Relaxed structures from a DFT study of Cl on C's site next to interstitial O in SiC (P63mc)

They can include metastable forms and reference structures, such as a clean host or a free molecule. Learned potentials proposed many of the starting structures, and made any amorphous part.

A periodic cell (C199ClOSi200, charge +1), relaxed in DD-r2SCAN (15.1% exact exchange):
401
Lattice="15.3472 0 0 -7.6736 13.2911 0 0 0 20.0951" pbc="T T T"
Si 4.604 7.975 -0.001
Si 7.673 7.975 -0.002
Si 6.139 10.633 -0.002
C 9.24 0.011 1.839
C 4.583 2.678 1.838
C 7.698 2.682 1.84
C 0.006 10.606 1.838
C 0 0.002 1.88
C 3.057 0.004 1.866
C 6.147 0.005 1.921
C 12.287 0.004 1.877
C -1.532 2.661 1.882
C 1.533 2.661 1.878
C 10.75 2.663 1.876
C -3.066 5.319 1.882
C 0.001 5.317 1.883
C 3.067 5.319 1.883
C 6.138 5.319 1.88
C 9.216 5.323 1.877
C -4.603 7.975 1.88
C -1.534 7.973 1.878
C 1.536 7.972 1.883
C 4.603 7.975 1.884
C 7.672 7.975 1.882
C -3.073 10.621 1.866
C 3.07 10.632 1.88
C 6.138 10.632 1.882
C 9.206 10.632 1.879
Si 6.141 1.862 2.407
Si 0.078 12.363 2.407
Si 0.001 1.773 2.51
Si 3.066 1.778 2.495
Si 9.218 1.779 2.486
Si 12.284 1.775 2.507
Si -1.533 4.432 2.511
Si 1.534 4.432 2.51
Si 4.6 4.438 2.506
Si 7.682 4.448 2.497
Si 10.748 4.435 2.507
Si -3.069 7.09 2.51
Si 0.001 7.088 2.51
Si 3.069 7.089 2.512
Si 6.138 7.091 2.512
Si 9.209 7.093 2.506
Si -4.613 9.741 2.507
Si -1.532 9.742 2.495
Si 1.539 9.74 2.506
Si 4.605 9.746 2.512
Si 7.671 9.746 2.511
Si -6.149 12.402 2.507
Si -3.118 12.378 2.461
Si 3.089 12.404 2.497
Si 6.143 12.404 2.506
C 6.147 1.859 4.26
C 0.079 12.369 4.26
Si 6.182 0.026 4.364
C 0.003 1.771 4.402
C 3.07 1.775 4.388
C 9.217 1.778 4.388
C 12.284 1.774 4.4
C -1.532 4.433 4.403
C 1.535 4.431 4.402
C 4.603 4.422 4.406
C 7.683 4.447 4.39
C 10.747 4.436 4.4
C -3.069 7.093 4.402
C 0 7.09 4.402
C 3.066 7.088 4.404
C 6.135 7.086 4.403
C 9.207 7.096 4.395
C -4.607 9.75 4.395
C -1.533 9.747 4.388
C 4.599 9.746 4.403
C 7.67 9.746 4.402
C 1.526 9.751 4.406
C -6.138 12.402 4.395
C -3.079 12.4 4.373
C 3.088 12.406 4.39
C 6.144 12.401 4.395
Si 3.05 0.016 5.024
Si 9.245 0.009 4.992
Si 12.295 0.001 5.017
Si 4.603 2.643 5.01
Si -1.529 2.661 5.024
Si 1.533 2.661 5.023
Si 7.699 2.687 4.992
Si 10.758 2.667 5.021
Si -3.064 5.321 5.024
Si 0.002 5.318 5.024
Si 3.069 5.315 5.024
Si 6.138 5.314 5.023
Si 9.217 5.332 5.017
Si -1.534 7.973 5.023
Si 1.532 7.976 5.023
Si 4.601 7.973 5.025
Si 7.669 7.974 5.023
Si 10.739 7.975 5.021
Si -3.066 10.609 5.024
Si -0.014 10.641 5.01
Si 3.066 10.634 5.023
Si 6.136 10.63 5.023
Si 9.204 10.631 5.028
Si 7.671 13.289 5.021
Cl 6.646 0.294 6.391
C 2.939 0.006 6.891
C 9.33 0.015 6.908
C 4.631 2.577 6.92
C -1.526 2.661 6.909
C 1.53 2.661 6.91
C 10.767 2.673 6.91
C 7.747 2.758 6.908
C -3.063 5.324 6.909
C 0.004 5.319 6.908
C 3.075 5.306 6.908
C 6.135 5.3 6.91
C 9.222 5.35 6.901
C -1.535 7.971 6.91
C 1.528 7.985 6.908
C 4.597 7.971 6.909
C 7.661 7.969 6.907
C 10.719 7.95 6.904
C -3.13 10.518 6.891
C 3.053 10.639 6.91
C 6.127 10.626 6.907
C 9.191 10.624 6.912
C -0.058 10.698 6.92
C 4.64 13.287 6.901
C 7.64 13.283 6.904
Si 1.461 0.888 7.536
Si 10.835 0.896 7.541
Si 13.817 0.888 7.54
Si 3.073 3.533 7.544
Si 0.003 3.553 7.54
Si 9.262 3.62 7.541
Si 12.298 3.557 7.539
Si -1.527 6.202 7.54
Si 1.534 6.203 7.541
Si 4.604 6.199 7.539
Si 7.67 6.203 7.539
Si 10.746 6.207 7.54
Si -3.105 8.797 7.536
Si -0.009 8.87 7.544
Si 3.066 8.863 7.539
Si 6.131 8.857 7.538
Si 9.195 8.854 7.539
Si -4.618 11.512 7.546
Si 4.602 11.517 7.539
Si 7.661 11.512 7.539
Si 8.044 1.101 7.633
Si 6.146 3.532 7.56
Si 1.527 11.532 7.56
Si 4.363 0.858 7.706
Si -1.681 11.326 7.706
O -2.507 12.731 7.801
C 1.508 0.887 9.432
C 7.669 0.884 9.416
C 10.745 0.888 9.431
C 13.804 0.887 9.43
C -0.003 3.547 9.429
C 6.13 3.544 9.446
C 9.21 3.546 9.431
C 12.279 3.546 9.428
C 3.06 3.556 9.434
C -1.535 6.2 9.429
C 1.534 6.203 9.429
C 4.602 6.203 9.429
C 7.672 6.201 9.429
C 10.739 6.196 9.43
C -3.083 8.838 9.432
C 0.004 8.847 9.434
C 3.068 8.86 9.429
C 6.135 8.859 9.428
C 9.204 8.858 9.43
C -4.605 11.519 9.444
C 1.53 11.512 9.446
C 4.601 11.519 9.429
C 7.668 11.518 9.43
C 4.525 0.958 9.552
C -1.512 11.416 9.552
Si -1.583 13.264 10.026
Si 3.028 0.001 10.1
Si -1.535 2.659 10.052
Si 1.526 2.659 10.054
Si 4.579 2.699 10.112
Si 7.665 2.676 10.069
Si 10.749 2.662 10.056
Si -3.07 5.317 10.052
Si -0.001 5.317 10.052
Si 3.064 5.323 10.053
Si 6.136 5.323 10.056
Si 9.206 5.32 10.057
Si -1.539 7.968 10.054
Si 1.537 7.968 10.053
Si 4.603 7.975 10.051
Si 7.67 7.975 10.051
Si 10.732 7.965 10.057
Si -3.09 10.598 10.1
Si 0.023 10.592 10.112
Si 3.073 10.629 10.056
Si 6.137 10.63 10.051
Si 9.203 10.631 10.056
Si 1.545 13.276 10.069
Si 4.606 13.288 10.057
Si 7.659 13.288 10.057
C 6.137 -0.001 11.923
C 9.206 0 11.939
C -1.536 2.658 11.934
C 1.532 2.658 11.937
C 7.672 2.657 11.939
C 10.742 2.658 11.935
C -0.001 5.317 11.934
C 3.068 5.319 11.937
C 6.136 5.319 11.939
C 9.205 5.316 11.937
C 12.276 5.316 11.934
C -1.537 7.973 11.937
C 1.535 7.973 11.937
C 4.602 7.974 11.934
C 7.67 7.974 11.934
C 10.736 7.971 11.94
C 3.07 10.63 11.939
C 6.136 10.631 11.934
C 9.201 10.63 11.941
C 4.601 13.29 11.937
C 7.666 13.288 11.94
C 4.599 2.679 11.975
C -3.084 10.62 11.967
C 0.015 10.619 11.975
C -4.623 13.286 11.967
Si -0.003 1.771 12.565
Si 3.063 1.775 12.578
Si 6.133 1.771 12.567
Si 9.209 1.773 12.566
Si 12.278 1.772 12.563
Si -1.536 4.43 12.563
Si 1.533 4.432 12.565
Si 4.602 4.443 12.584
Si 7.67 4.434 12.567
Si 10.742 4.432 12.563
Si -3.073 7.088 12.565
Si 0 7.088 12.565
Si 3.068 7.089 12.565
Si 6.137 7.091 12.565
Si 9.203 7.088 12.566
Si -4.617 9.74 12.58
Si -1.536 9.74 12.578
Si 1.544 9.739 12.584
Si 4.605 9.745 12.565
Si 7.669 9.745 12.565
Si -6.152 12.398 12.58
Si -3.076 12.402 12.57
Si -0.005 12.402 12.567
Si 3.07 12.401 12.567
Si 6.135 12.402 12.566
C -0.002 1.771 14.453
C 3.065 1.773 14.462
C 6.138 1.771 14.455
C 9.208 1.773 14.451
C 12.277 1.772 14.45
C -1.536 4.431 14.451
C 1.534 4.431 14.453
C 4.603 4.437 14.465
C 7.671 4.43 14.453
C 10.742 4.431 14.45
C -3.072 7.088 14.453
C 0 7.089 14.453
C 3.069 7.089 14.453
C 6.138 7.09 14.453
C 9.205 7.088 14.453
C -4.611 9.744 14.464
C -1.537 9.744 14.462
C 1.54 9.743 14.465
C 4.604 9.746 14.453
C 7.67 9.745 14.454
C -6.146 12.401 14.464
C -3.071 12.405 14.457
C -0.002 12.406 14.455
C 3.068 12.404 14.453
C 6.136 12.403 14.453
Si 3.065 -0.001 15.075
Si 6.137 0 15.073
Si 9.207 0 15.071
Si 12.277 -0.001 15.071
Si 15.343 -0.001 15.076
Si -1.536 2.659 15.071
Si 1.53 2.659 15.073
Si 4.602 2.66 15.074
Si 7.673 2.658 15.071
Si 10.744 2.66 15.068
Si -3.07 5.316 15.071
Si -0.001 5.317 15.072
Si 3.067 5.32 15.076
Si 6.138 5.321 15.076
Si 9.207 5.317 15.071
Si -1.537 7.971 15.073
Si 1.536 7.972 15.076
Si 4.603 7.975 15.073
Si 7.671 7.975 15.074
Si 10.74 7.972 15.076
Si -3.073 10.631 15.075
Si 0 10.631 15.074
Si 3.072 10.631 15.076
Si 6.137 10.632 15.074
Si 9.202 10.63 15.08
C 10.746 2.66 16.948
C 3.068 0 16.958
C 6.138 0 16.956
C 9.209 0.002 16.954
C 12.279 0 16.953
C 15.345 0 16.957
C -1.535 2.659 16.954
C 1.531 2.659 16.954
C 4.603 2.659 16.957
C 7.675 2.659 16.954
C -3.07 5.317 16.954
C -0.001 5.317 16.956
C 3.067 5.319 16.956
C 6.139 5.32 16.957
C 9.209 5.319 16.953
C -1.536 7.972 16.954
C 1.536 7.972 16.956
C 4.604 7.975 16.957
C 7.673 7.975 16.957
C 10.742 7.974 16.957
C -3.071 10.633 16.958
C -0.001 10.632 16.957
C 3.072 10.633 16.957
C 6.138 10.633 16.957
C 9.205 10.632 16.961
Si 1.532 0.888 17.58
Si 4.604 0.886 17.579
Si 7.673 0.886 17.576
Si 10.748 0.89 17.572
Si 13.813 0.888 17.582
Si -0.002 3.546 17.582
Si 3.064 3.548 17.575
Si 6.139 3.548 17.575
Si 9.213 3.548 17.572
Si 12.279 3.546 17.58
Si -1.535 6.201 17.582
Si 1.533 6.202 17.584
Si 4.603 6.204 17.583
Si 7.674 6.204 17.583
Si 10.744 6.203 17.581
Si -3.07 8.858 17.58
Si 0 8.855 17.575
Si 3.07 8.86 17.583
Si 6.138 8.861 17.584
Si 9.207 8.86 17.585
Si -4.607 11.518 17.581
Si -1.536 11.52 17.579
Si 1.538 11.518 17.575
Si 4.605 11.52 17.583
Si 7.671 11.519 17.585
C 1.532 0.889 19.468
C 4.605 0.887 19.474
C 7.675 0.888 19.471
C 10.754 0.893 19.458
C 13.815 0.889 19.471
C -0.001 3.546 19.472
C 6.14 3.548 19.462
C 12.282 3.547 19.47
C 3.061 3.55 19.46
C 9.219 3.551 19.458
C -1.534 6.201 19.472
C 1.534 6.203 19.474
C 4.603 6.204 19.473
C 7.675 6.204 19.473
C 10.746 6.204 19.471
C -3.068 8.858 19.468
C 0 8.851 19.46
C 3.069 8.86 19.473
C 6.138 8.861 19.474
C 9.208 8.86 19.474
C -4.606 11.519 19.47
C -1.534 11.521 19.474
C 1.538 11.519 19.462
C 4.605 11.521 19.473
C 7.672 11.52 19.474
Si -0.001 0.001 20.09
Si 3.062 0.001 20.078
Si 6.14 0.001 20.082
Si 9.226 0.006 20.061
Si 12.283 0.003 20.087
Si -1.533 2.66 20.092
Si 1.532 2.662 20.087
Si 4.593 2.671 20.062
Si 7.687 2.672 20.061
Si 10.75 2.663 20.083
Si -3.067 5.318 20.092
Si 0 5.317 20.093
Si 3.068 5.319 20.091
Si 6.139 5.32 20.088
Si 9.213 5.321 20.087
Si -4.604 7.974 20.09
Si -1.534 7.971 20.087
Si 1.536 7.973 20.091
Si -3.073 10.627 20.077
Si 0.005 10.618 20.062
Si 3.072 10.632 20.088
Si 9.205 10.632 20.091

A periodic cell (C199ClOSi200, net moment 1 μB), relaxed in DD-r2SCAN (15.1% exact exchange):
401
Lattice="15.3472 0 0 -7.6736 13.2911 0 0 0 20.0951" pbc="T T T"
Si -0.001 5.316 -0.002
Si 4.603 7.975 0
Si 7.672 7.975 -0.001
Si 6.138 10.632 -0.001
C 3.06 0.002 1.872
C 6.139 0.001 1.886
C 9.226 0.006 1.853
C 12.282 0.002 1.875
C 15.344 0.001 1.878
C -1.535 2.66 1.881
C 1.531 2.66 1.876
C 4.59 2.67 1.851
C 7.687 2.672 1.853
C 10.746 2.661 1.878
C -3.069 5.317 1.881
C -0.002 5.316 1.882
C 3.067 5.318 1.883
C 6.136 5.318 1.88
C 9.211 5.32 1.875
C -1.535 7.971 1.876
C 1.534 7.973 1.883
C 4.602 7.974 1.884
C 7.671 7.974 1.882
C 10.742 7.972 1.878
C -3.073 10.624 1.872
C 0.003 10.616 1.851
C 3.069 10.631 1.88
C 6.137 10.632 1.882
C 9.204 10.631 1.876
Si 6.138 1.822 2.436
Si 0.042 12.381 2.436
Si -0.002 1.772 2.51
Si 3.064 1.778 2.496
Si 9.213 1.775 2.498
Si 12.28 1.772 2.509
Si -1.536 4.431 2.513
Si 1.532 4.432 2.51
Si 4.601 4.434 2.509
Si 7.677 4.442 2.501
Si 10.743 4.434 2.509
Si -3.071 7.088 2.51
Si -0.001 7.087 2.51
Si 3.068 7.089 2.513
Si 6.137 7.089 2.514
Si 9.206 7.089 2.509
Si -4.615 9.74 2.506
Si -1.533 9.74 2.496
Si 1.536 9.743 2.509
Si 4.603 9.746 2.514
Si 7.671 9.746 2.514
Si -6.151 12.4 2.506
Si -3.1 12.388 2.478
Si 3.081 12.404 2.501
Si 6.138 12.404 2.509
C 6.141 1.823 4.303
C 0.045 12.382 4.303
C -0.002 1.771 4.4
C 3.063 1.781 4.381
C 9.212 1.775 4.394
C 12.282 1.771 4.397
C -1.535 4.431 4.403
C 1.533 4.432 4.399
C 4.603 4.423 4.405
C 7.677 4.443 4.387
C 10.743 4.436 4.397
C -3.072 7.089 4.4
C 0 7.087 4.399
C 3.066 7.088 4.403
C 6.134 7.086 4.403
C 9.203 7.089 4.395
C -4.616 9.74 4.388
C -1.531 9.738 4.381
C 4.599 9.745 4.403
C 7.67 9.746 4.403
C 1.527 9.75 4.405
C -6.151 12.4 4.388
C -3.089 12.395 4.399
C 3.082 12.403 4.387
C 6.135 12.401 4.395
Si 6.164 0.015 4.574
Si 3.026 0.023 5.018
Si 9.237 0.001 5.004
Si 12.284 0 5.026
Si 4.596 2.646 5.015
Si -1.534 2.659 5.026
Si 1.527 2.663 5.023
Si 7.688 2.683 5.004
Si 10.757 2.667 5.021
Si -3.07 5.318 5.026
Si -0.001 5.317 5.024
Si 3.068 5.314 5.024
Si 6.138 5.314 5.027
Si 9.211 5.323 5.026
Si -1.535 7.967 5.023
Si 1.532 7.975 5.024
Si 4.601 7.974 5.026
Si 7.67 7.974 5.026
Si 10.734 7.968 5.023
Si -3.072 10.585 5.018
Si -0.016 10.633 5.015
Si 3.066 10.634 5.027
Si 6.136 10.631 5.026
Si 9.206 10.632 5.038
Si 7.662 13.287 5.023
Cl 6.595 0.264 6.602
C 12.296 0.001 6.908
C 2.875 0.056 6.859
C 4.611 2.593 6.915
C -1.527 2.661 6.91
C 1.516 2.678 6.909
C 10.781 2.681 6.894
C 7.711 2.767 6.883
C -3.064 5.323 6.91
C 0.002 5.318 6.907
C 3.072 5.31 6.908
C 6.131 5.308 6.911
C 9.217 5.332 6.908
C -1.528 7.95 6.909
C 10.712 7.932 6.904
C 1.53 7.981 6.908
C 4.598 7.972 6.909
C 7.666 7.972 6.909
C -3.119 10.438 6.859
C -6.128 10.64 6.915
C 3.057 10.631 6.911
C 6.132 10.629 6.909
C -0.053 10.672 6.915
C 1.648 13.27 6.883
C 7.62 13.286 6.904
Si 1.431 0.908 7.529
Si 10.792 0.91 7.547
Si 13.799 0.885 7.539
Si 3.064 3.536 7.54
Si 6.142 3.532 7.547
Si -0.004 3.556 7.539
Si 9.253 3.575 7.547
Si 12.295 3.555 7.531
Si -1.527 6.194 7.539
Si 1.533 6.202 7.538
Si 4.605 6.202 7.538
Si 7.675 6.2 7.537
Si 10.735 6.193 7.539
Si -3.103 8.761 7.529
Si -0.011 8.862 7.54
Si 3.068 8.863 7.538
Si 6.135 8.859 7.535
Si 9.205 8.868 7.534
Si 1.525 11.529 7.547
Si 4.602 11.522 7.537
Si 7.678 11.514 7.534
Si -4.525 11.565 7.531
Si 4.351 0.858 7.661
Si 8.244 1.216 7.722
Si -1.686 11.315 7.661
O -2.81 12.555 7.699
C 1.512 0.891 9.429
C 10.759 0.885 9.442
C 13.809 0.888 9.432
C -0.002 3.549 9.429
C 6.138 3.546 9.44
C 12.281 3.547 9.426
C 3.063 3.553 9.432
C 9.214 3.56 9.442
C -1.533 6.199 9.429
C 1.535 6.203 9.428
C 4.603 6.203 9.429
C 7.674 6.204 9.43
C 10.743 6.199 9.432
C -3.077 8.84 9.429
C 0.004 8.852 9.432
C 3.069 8.861 9.429
C 6.138 8.861 9.427
C 9.207 8.859 9.428
C -4.607 11.518 9.439
C 1.535 11.519 9.44
C 4.605 11.519 9.43
C 7.671 11.52 9.428
C 4.562 0.945 9.505
C 7.691 0.897 9.455
C -1.505 11.454 9.505
Si -1.536 2.66 10.049
Si -3.069 5.316 10.049
Si 3.067 5.322 10.05
Si 1.538 7.971 10.05
Si 4.605 7.976 10.048
Si 7.674 7.977 10.047
Si -6.139 10.633 10.045
Si 6.14 10.633 10.047
Si -1.55 13.283 10.034
Si 3.043 -0.001 10.077
Si 15.338 -0.001 10.053
Si 1.528 2.66 10.051
Si 4.594 2.692 10.09
Si 7.677 2.68 10.081
Si 10.748 2.662 10.052
Si 0 5.317 10.051
Si 6.14 5.322 10.051
Si 9.209 5.326 10.06
Si -1.537 7.969 10.051
Si 10.737 7.968 10.053
Si -3.085 10.611 10.077
Si 0.024 10.608 10.09
Si 3.075 10.632 10.051
Si 1.555 13.284 10.081
Si 4.612 13.288 10.06
C 6.14 0.001 11.927
C 15.344 -0.001 11.938
C -1.535 2.659 11.934
C 1.534 2.66 11.936
C 10.745 2.66 11.937
C -3.069 5.317 11.934
C 0.001 5.317 11.935
C 3.069 5.319 11.935
C 6.139 5.321 11.938
C 9.207 5.322 11.943
C -1.534 7.974 11.936
C 1.536 7.974 11.935
C 4.604 7.975 11.933
C 7.673 7.976 11.934
C 10.74 7.974 11.938
C 3.072 10.632 11.938
C 6.139 10.633 11.934
C 9.205 10.632 11.936
C 4.607 13.289 11.943
C 3.059 0 11.953
C 4.603 2.675 11.962
C 7.674 2.665 11.952
C -3.075 10.625 11.953
C 0.013 10.624 11.962
C 1.54 13.289 11.952
Si -0.001 1.772 12.562
Si 3.066 1.777 12.57
Si 6.137 1.775 12.567
Si 9.212 1.775 12.569
Si 12.28 1.772 12.563
Si -1.535 4.431 12.561
Si 1.535 4.432 12.563
Si 4.604 4.442 12.576
Si 7.673 4.439 12.571
Si 10.743 4.433 12.563
Si -3.071 7.089 12.562
Si 0.001 7.089 12.563
Si 3.07 7.09 12.562
Si 6.14 7.092 12.562
Si 9.206 7.092 12.566
Si -4.612 9.744 12.57
Si -1.533 9.743 12.57
Si 1.544 9.742 12.576
Si 4.607 9.747 12.562
Si 7.673 9.747 12.562
Si -6.146 12.401 12.57
Si -3.072 12.404 12.563
Si 0 12.403 12.567
Si 3.076 12.401 12.571
Si 6.14 12.403 12.566
C -0.001 1.772 14.452
C 3.068 1.774 14.457
C 6.138 1.772 14.455
C 9.21 1.774 14.455
C 12.279 1.772 14.453
C -1.535 4.431 14.451
C 1.535 4.432 14.452
C 4.604 4.437 14.461
C 7.672 4.434 14.458
C 10.743 4.432 14.453
C -3.07 7.089 14.452
C 0.001 7.089 14.452
C 3.07 7.09 14.452
C 6.139 7.091 14.452
C 9.207 7.091 14.455
C -4.608 9.746 14.458
C -1.535 9.745 14.457
C 1.54 9.745 14.461
C 4.606 9.747 14.452
C 7.672 9.747 14.453
C -6.142 12.403 14.458
C -3.07 12.406 14.452
C -0.001 12.406 14.455
C 3.071 12.403 14.458
C 6.14 12.404 14.455
Si -0.001 0 15.074
Si 3.067 0 15.071
Si 6.138 0 15.072
Si 9.209 0 15.072
Si 12.28 0 15.073
Si -1.535 2.659 15.071
Si 1.533 2.66 15.072
Si 4.603 2.661 15.072
Si 7.674 2.66 15.072
Si 10.745 2.66 15.071
Si -3.069 5.317 15.071
Si 0 5.317 15.071
Si 3.068 5.32 15.074
Si 6.139 5.321 15.076
Si 9.209 5.319 15.073
Si -4.605 7.975 15.074
Si -1.535 7.973 15.072
Si 1.536 7.973 15.074
Si 4.605 7.976 15.072
Si 7.673 7.976 15.073
Si -3.071 10.632 15.071
Si 0.001 10.632 15.072
Si 3.073 10.631 15.076
Si 6.139 10.632 15.073
Si 9.205 10.632 15.075
C -0.001 0.001 16.956
C 3.068 0 16.955
C 6.138 0 16.954
C 9.209 0.001 16.954
C 12.279 0 16.955
C -1.535 2.659 16.954
C 1.532 2.659 16.954
C 4.603 2.66 16.955
C 7.674 2.66 16.954
C 10.745 2.66 16.952
C -3.069 5.317 16.954
C 0 5.317 16.955
C 3.068 5.319 16.956
C 6.139 5.32 16.957
C 9.209 5.319 16.955
C -4.605 7.975 16.956
C -1.536 7.973 16.954
C 1.536 7.973 16.956
C 4.604 7.975 16.956
C 7.673 7.976 16.957
C -3.071 10.633 16.955
C 0 10.632 16.955
C 3.072 10.632 16.957
C 6.139 10.633 16.957
C 9.206 10.632 16.958
Si 1.533 0.887 17.58
Si 4.603 0.887 17.578
Si 7.673 0.887 17.577
Si 10.746 0.889 17.577
Si 13.813 0.888 17.582
Si -0.002 3.545 17.582
Si 3.066 3.547 17.578
Si 6.139 3.548 17.578
Si 9.212 3.547 17.577
Si 12.279 3.546 17.582
Si -1.535 6.202 17.582
Si 1.534 6.203 17.584
Si 4.603 6.204 17.584
Si 7.674 6.204 17.584
Si 10.744 6.203 17.582
Si -3.07 8.86 17.58
Si 0 8.857 17.578
Si 3.07 8.86 17.584
Si 6.138 8.861 17.585
Si 9.207 8.86 17.584
Si -4.606 11.519 17.581
Si -1.536 11.519 17.578
Si 1.537 11.518 17.578
Si 4.605 11.519 17.584
Si 7.672 11.519 17.584
C 1.532 0.888 19.469
C 4.602 0.887 19.468
C 7.674 0.887 19.468
C 10.749 0.89 19.463
C 13.813 0.888 19.47
C -0.002 3.546 19.471
C 3.063 3.548 19.464
C 6.139 3.547 19.465
C 9.214 3.548 19.463
C 12.279 3.546 19.471
C -1.535 6.201 19.471
C 1.533 6.202 19.474
C 4.602 6.203 19.473
C 7.673 6.203 19.473
C 10.745 6.203 19.47
C -3.07 8.859 19.469
C 0 8.854 19.464
C 3.069 8.86 19.473
C 6.137 8.861 19.474
C 9.207 8.86 19.472
C -4.606 11.518 19.47
C -1.536 11.518 19.468
C 1.537 11.518 19.465
C 4.604 11.519 19.473
C 7.671 11.519 19.472
Si 3.064 0.001 20.083
Si 6.137 -0.001 20.079
Si 9.218 0.004 20.072
Si 12.28 0.002 20.089
Si 15.345 0.001 20.091
Si -1.535 2.659 20.093
Si 1.531 2.66 20.088
Si 4.597 2.666 20.071
Si 7.681 2.666 20.072
Si 10.746 2.661 20.088
Si -3.069 5.317 20.093
Si 3.068 5.318 20.093
Si 6.138 5.319 20.091
Si 9.21 5.319 20.089
Si -1.535 7.971 20.088
Si 1.535 7.973 20.093
Si 10.742 7.973 20.091
Si -3.072 10.629 20.083
Si 0.002 10.623 20.071
Si 3.07 10.632 20.091
Si 9.205 10.631 20.09
